Relaxed surfaces of CuSn2Sb3 (Cc)

Miller indices refer to the conventional cell with roughly a = 7.9 Å, b = 13.6 Å, c = 7.8 Å, beta = 110.0°. A slab's termination, or an adsorbate's site, needn't be the most stable one. Unless it was free, the lattice is the bulk crystal's, which may come from another functional.

A (11-1) slab (4 Cu, 12 Sb and 8 Sn atoms), relaxed in RPBE with the first 8 atoms held:
24
Lattice="7.9316 0 0 2.6345 8.7531 0 0 0 24.7313" pbc="T T F"
Sb 6.691 5.057 11.239
Sb 5.704 0.581 11.401
Sn 2.89 1.341 11.722
Cu 4.256 5.881 11.66
Sb 3.06 3.974 13.009
Sb 4.003 8.032 13.076
Cu 6.979 0.288 13.655
Sn 8.2 4.516 13.693
Sb 5.325 2.204 7.063
Sb 7.212 8.124 7.155
Cu 3.458 3.547 8.175
Sn 4.57 8.116 8.292
Sb 1.598 2.072 9.179
Sb 3.107 5.852 9.285
Sn 6.666 2.581 9.599
Sn 8.318 7.002 9.673
Sb 8.299 7.124 15.028
Sb 6.973 2.385 15.163
Sn 4.257 3.368 15.647
Sn 5.458 7.822 15.583
Cu 0.972 2.612 16.804
Sn 9.27 5.295 17.174
Sb 4.239 5.76 17.276
Sb 3.108 1.365 17.382

A (11-1) slab with N added as an adsorbate (4 Cu, 1 N, 12 Sb and 8 Sn atoms), relaxed in RPBE with the first 16 atoms held:
25
Lattice="7.9316 0 0 2.6345 8.7531 0 0 0 24.7313" pbc="T T F"
Sb 3.108 1.365 6.099
Sb 4.239 5.76 6.206
Sn 9.27 5.295 6.307
Cu 0.972 2.612 6.677
Sn 4.257 3.368 7.835
Sn 5.458 7.822 7.898
Sb 6.973 2.385 8.319
Sb 8.299 7.124 8.453
Cu 6.979 0.288 9.827
Sn 8.2 4.516 9.788
Sb 4.003 8.032 10.405
Sb 3.06 3.974 10.472
Sn 2.89 1.341 11.759
Cu 4.256 5.881 11.821
Sb 5.704 0.581 12.08
Sb 6.691 5.057 12.243
Sn 8.182 7.046 13.819
Sn 6.742 2.58 13.973
Sb 3.092 6.579 14.014
Sb 1.637 1.484 14.466
Cu 2.983 4.36 14.987
N 2.975 2.618 15.564
Sb 4.738 1.987 16.349
Sb 7.066 7.812 16.389
Sn 4.095 8.013 16.362

A (11-1) slab with N added as an adsorbate (4 Cu, 1 N, 12 Sb and 8 Sn atoms), relaxed in RPBE with the first 16 atoms held:
25
Lattice="7.9316 0 0 2.6345 8.7531 0 0 0 24.7313" pbc="T T F"
Sb 3.108 1.365 6.099
Sb 4.239 5.76 6.206
Sn 9.27 5.295 6.307
Cu 0.972 2.612 6.677
Sn 4.257 3.368 7.835
Sn 5.458 7.822 7.898
Sb 6.973 2.385 8.319
Sb 8.299 7.124 8.453
Cu 6.979 0.288 9.827
Sn 8.2 4.516 9.788
Sb 4.003 8.032 10.405
Sb 3.06 3.974 10.472
Sn 2.89 1.341 11.759
Cu 4.256 5.881 11.821
Sb 5.704 0.581 12.08
Sb 6.691 5.057 12.243
Sn 6.875 2.559 13.801
N 7.02 6.383 13.822
Sb 3.237 5.689 14.174
Sn 8.812 7.439 14.241
Sb 1.714 1.642 14.345
Sn 5.474 7.469 14.887
Cu 3.403 3.355 15.234
Sb 5.534 2.531 16.387
Sb 7.705 8.472 16.699

A (11-1) slab with N added as an adsorbate (4 Cu, 1 N, 12 Sb and 8 Sn atoms), relaxed in RPBE with the first 16 atoms held:
25
Lattice="7.9316 0 0 2.6345 8.7531 0 0 0 24.7313" pbc="T T F"
Sb 5.325 2.204 5.813
Sb 7.212 8.124 5.905
Cu 3.458 3.547 6.925
Sn 4.57 8.116 7.042
Sb 1.598 2.072 7.929
Sb 3.107 5.852 8.035
Sn 6.666 2.581 8.349
Sn 8.318 7.002 8.423
Sb 6.691 5.057 9.989
Sb 5.704 0.581 10.151
Cu 4.256 5.881 10.41
Sn 2.89 1.341 10.472
Sb 3.06 3.974 11.759
Sb 4.003 8.032 11.826
Cu 6.979 0.288 12.405
Sn 8.2 4.516 12.443
Sb 8.498 7.061 13.846
Sb 6.824 2.347 13.888
Sn 5.698 8.064 14.237
Sn 4.395 3.954 14.389
Cu 1.029 2.985 14.988
N 2.813 3.292 15.68
Sb 4.634 6.164 16.157
Sn 1.762 5.363 16.344
Sb 2.549 1.296 16.351

A (11-1) slab with H added as an adsorbate (4 Cu, 1 H, 12 Sb and 8 Sn atoms), relaxed in RPBE with the first 16 atoms held:
25
Lattice="7.9316 0 0 2.6345 8.7531 0 0 0 24.7313" pbc="T T F"
Sb 3.108 1.365 6.099
Sb 4.239 5.76 6.206
Sn 9.27 5.295 6.307
Cu 0.972 2.612 6.677
Sn 4.257 3.368 7.835
Sn 5.458 7.822 7.898
Sb 6.973 2.385 8.319
Sb 8.299 7.124 8.453
Cu 6.979 0.288 9.827
Sn 8.2 4.516 9.788
Sb 4.003 8.032 10.405
Sb 3.06 3.974 10.472
Sn 2.89 1.341 11.759
Cu 4.256 5.881 11.821
Sb 5.704 0.581 12.08
Sb 6.691 5.057 12.243
Sn 6.708 2.584 13.877
Sn 8.288 7.026 13.85
Sb 3.131 6.049 14.156
Sb 1.648 2.052 14.305
Cu 3.374 3.724 15.243
Sn 4.396 8.22 15.614
Sb 5.192 2.268 16.318
Sb 7.204 8.134 16.365
H 3.539 8.487 17.121

A (11-1) slab with H added as an adsorbate (4 Cu, 1 H, 12 Sb and 8 Sn atoms), relaxed in RPBE with the first 16 atoms held:
25
Lattice="7.9316 0 0 2.6345 8.7531 0 0 0 24.7313" pbc="T T F"
Sb 3.108 1.365 6.099
Sb 4.239 5.76 6.206
Sn 9.27 5.295 6.307
Cu 0.972 2.612 6.677
Sn 4.257 3.368 7.835
Sn 5.458 7.822 7.898
Sb 6.973 2.385 8.319
Sb 8.299 7.124 8.453
Cu 6.979 0.288 9.827
Sn 8.2 4.516 9.788
Sb 4.003 8.032 10.405
Sb 3.06 3.974 10.472
Sn 2.89 1.341 11.759
Cu 4.256 5.881 11.821
Sb 5.704 0.581 12.08
Sb 6.691 5.057 12.243
Sn 8.449 6.942 13.739
Sn 6.786 2.578 13.848
Sb 3.286 6.151 14.239
Sb 1.668 1.967 14.35
Cu 3.351 3.75 15.144
Sb 6.953 8.364 15.892
Sn 3.951 8.35 16.145
Sb 5.214 2.386 16.271
H 7.604 7.689 17.345
